Relaxed structures: Ca0.5Pb0.5SnO3/AgNbO3 on SrTiO3(001)

Each layer is strained to the substrate's lattice, and an alloy is one ordered cell. In a superlattice, the layers' middles were held while the interfaces relaxed.

Bulk Ca0.5Pb0.5SnO3, strained in its (001) plane, started from a⁻a⁻c⁻ tilts (Ca0.5Pb0.5SnO3), relaxed in r2SCAN:
{"group": "P2/c", "cell": {"a": 5.524, "b": 5.524, "c": 8.303, "beta": 90.37}, "sites": [["Ca", "2e", 0, 0.4899, 0.75], ["O", "2e", 0, 0.0602, 0.75], ["O", "2f", 0.5, 0.4559, 0.75], ["O", "4g", 0.1847, 0.3153, 0.0248], ["O", "4g", 0.3051, 0.1945, 0.4813], ["Pb", "2f", 0.5, 0.0087, 0.75], ["Sn", "2a", 0, 0, 0], ["Sn", "2b", 0.5, 0.5, 0]]}
